Relaxed surfaces of Li2SiTeS2 (Cmc21)

Miller indices refer to the conventional cell with roughly a = 11.3 Å, b = 6.9 Å, c = 6.5 Å. A slab's termination, or an adsorbate's site, needn't be the most stable one. Unless it was free, the lattice is the bulk crystal's, which may come from another functional.

A (100) slab (8 Li, 8 S, 4 Si and 4 Te atoms), relaxed in r2SCAN+rVV10:
24
Lattice="6.4743 0 0 0 6.8461 0 0 0 24.2465" pbc="T T F"
S 5.617 2.099 7.267
Li 3.336 2.602 7.342
Li 0.098 4.244 7.342
S 2.38 4.747 7.267
Si 6.07 1.306 9.13
Si 2.833 5.54 9.13
Te 2.148 1.127 9.288
Te 5.386 5.719 9.288
S 5.517 2.238 10.927
S 2.28 4.608 10.927
Li 3.198 2.455 11.479
Li 6.435 4.391 11.479
Li 6.435 0.968 12.767
Li 3.198 5.878 12.767
S 2.28 1.185 13.319
S 5.517 5.661 13.319
Te 5.386 2.296 14.959
Te 2.148 4.55 14.959
Si 2.833 2.117 15.117
Si 6.07 4.729 15.117
Li 0.098 0.821 16.904
Li 3.336 6.025 16.904
S 2.38 1.324 16.98
S 5.617 5.522 16.98

A (010) slab (12 Li, 12 S, 6 Si and 6 Te atoms), relaxed in r2SCAN+rVV10:
36
Lattice="6.4743 0 0 0 11.4109 0 0 0 22.6595" pbc="T T F"
Te 5.23 5.705 6.604
S 5.678 1.775 7.174
S 5.678 9.636 7.174
Li 3.398 2.185 7.281
Li 3.398 9.226 7.281
Si 3.206 5.705 7.838
Si 6.064 0 8.165
Li 6.289 3.763 8.41
S 2.271 3.956 8.368
S 2.271 7.455 8.368
Li 6.289 7.648 8.41
Te 2.16 0 8.498
Te 5.391 0 10.649
Li 3.189 3.55 10.627
Li 3.189 7.861 10.627
S 5.55 3.941 10.734
S 5.55 7.47 10.734
Si 2.855 0 10.952
Si 6.092 5.705 11.708
S 2.313 1.765 11.925
S 2.313 9.646 11.925
Li 6.426 2.156 12.033
Te 2.154 5.705 12.011
Li 6.426 9.255 12.033
Li 3.052 1.943 14.249
Te 5.397 5.705 14.161
Li 3.052 9.468 14.249
S 5.508 1.749 14.291
S 5.508 9.661 14.291
Si 2.827 5.705 14.494
Si 6.443 0 14.821
Li 0.16 3.521 15.378
Li 0.16 7.89 15.378
S 2.441 3.931 15.486
S 2.441 7.48 15.486
Te 1.993 0 16.055

A (110) slab (8 Li, 8 S, 4 Si and 4 Te atoms), relaxed in r2SCAN+rVV10:
24
Lattice="6.4743 0 0 0 6.6535 0 0 0 24.0619" pbc="T T F"
Te 5.283 6.427 6.489
S 2.374 3.937 6.89
Li 0.02 4.085 7.331
Si 3.216 5.703 7.448
Li 3.246 2.48 8.625
S 2.276 0.281 8.813
Li 6.31 0.451 9.023
S 5.576 2.774 9.136
Si 6.08 3.808 10.883
Te 2.165 3.644 11.042
S 5.571 5.832 10.957
Li 3.191 6.247 11.012
Te 5.402 2.619 13.02
Li 6.428 0.015 13.05
S 2.334 0.431 13.105
Si 2.843 2.455 13.179
S 2.339 3.489 14.925
Li 3.073 5.812 15.039
S 5.513 5.982 15.249
Li 0.009 3.783 15.437
Si 6.453 0.56 16.614
Li 3.257 2.178 16.731
S 5.611 2.326 17.172
Te 2.046 6.489 17.573

A (310) slab (16 Li, 16 S, 8 Si and 8 Te atoms), relaxed in r2SCAN+rVV10:
48
Lattice="6.4743 0 0 0 11.7477 0 0 0 28.8851" pbc="T T F"
S 2.446 3.068 7.02
Li 0.116 2.953 7.639
Li 3.292 1.028 7.991
Te 5.334 5.416 8.023
S 5.614 0.867 8.274
Si 3.262 4.286 8.438
S 2.28 4.583 10.22
Si 6.053 0.806 10.302
Te 2.135 0.595 10.445
S 2.332 8.548 10.37
Li 0.025 8.111 10.453
Li 6.311 4.524 10.558
Li 3.221 6.55 11.275
S 5.55 2.454 11.496
Te 5.372 10.407 11.489
Si 2.814 10.16 11.573
Li 3.189 2.833 11.738
S 5.536 6.413 11.815
S 2.3 10.219 13.608
Li 6.427 2.099 13.74
Si 6.087 6.464 13.831
S 2.318 2.492 13.945
Te 2.167 6.305 13.861
Li 6.428 10.236 14.117
Li 3.191 0.405 14.768
S 5.555 8.149 14.94
Te 5.404 4.336 15.024
Si 2.85 4.177 15.054
Li 3.19 8.542 15.145
S 5.538 0.422 15.277
S 2.299 4.228 17.071
Li 6.426 7.808 17.147
Si 6.051 0.481 17.312
Te 2.135 0.234 17.396
S 2.313 8.187 17.389
Li 6.458 4.091 17.61
Li 3.074 6.117 18.327
Li 3.262 2.53 18.432
Te 5.372 10.046 18.44
S 5.57 2.093 18.515
Si 2.816 9.835 18.583
S 5.517 6.058 18.665
Si 0.024 6.356 20.447
S 2.377 9.774 20.611
Te 2.097 5.225 20.862
Li 0.055 9.613 20.894
Li 3.353 7.689 21.246
S 5.684 7.573 21.865

A (100) slab (12 Li, 12 S, 6 Si and 6 Te atoms), relaxed in r2SCAN+rVV10 with the first 16 atoms held:
36
Lattice="6.4743 0 0 0 6.8461 0 0 0 29.952" pbc="T T F"
Li 3.245 2.488 11.411
Li 0.008 4.358 11.411
Li 0.008 0.935 12.835
Li 3.245 5.911 12.835
S 2.325 1.222 13.191
S 5.562 5.625 13.191
Si 2.865 2.143 14.976
Te 5.411 2.283 14.976
Te 2.174 4.563 14.976
Si 6.102 4.703 14.976
S 2.325 1.222 16.761
S 5.562 5.625 16.761
Li 0.008 0.935 17.117
Li 3.245 5.911 17.117
Li 3.245 2.488 18.541
Li 0.008 4.358 18.541
S 5.65 2.106 7.278
Li 3.378 2.608 7.304
Li 0.141 4.238 7.304
S 2.413 4.74 7.278
Si 6.117 1.293 9.131
Si 2.88 5.553 9.131
Te 2.197 1.142 9.236
Te 5.434 5.704 9.236
S 5.573 2.193 10.947
S 2.335 4.653 10.947
S 5.573 2.193 19.005
S 2.335 4.653 19.005
Te 2.197 1.142 20.716
Te 5.434 5.704 20.716
Si 6.117 1.293 20.821
Si 2.88 5.553 20.821
Li 3.378 2.608 22.648
Li 0.141 4.238 22.648
S 5.65 2.106 22.674
S 2.413 4.74 22.674
